Relaxed structures from a DFT study of gaseous IrO2H; name: hydridodioxoiridium

They can include metastable forms and fragments. An ion may have rearranged or come apart. Learned potentials proposed many of the starting structures.

The neutral form of Ir(O)2H (1 H, 1 Ir and 2 O atoms, singlet), relaxed in ωB97X-D3(BJ):
4
pbc="F F F"
Ir 0.151 0.067 -0.017
O 0.097 0.97 -1.42
O 1.043 -0.477 1.285
H -1.291 -0.56 0.152

The cation of Ir(O)2H (1 H, 1 Ir and 2 O atoms, charge +1, doublet), relaxed in ωB97X-D3(BJ):
4
pbc="F F F"
Ir 0.276 -0.104 -0.138
O 0.026 1.088 -1.261
O 0.861 -0.243 1.405
H -1.163 -0.742 -0.005

The anion of Ir(O)2H (1 H, 1 Ir and 2 O atoms, charge -1, doublet), relaxed in ωB97X-D3(BJ):
4
pbc="F F F"
Ir 0.065 -0.014 -0.027
O 0.288 0.686 -1.598
O 1.076 -0.857 1.103
H -1.428 0.185 0.522
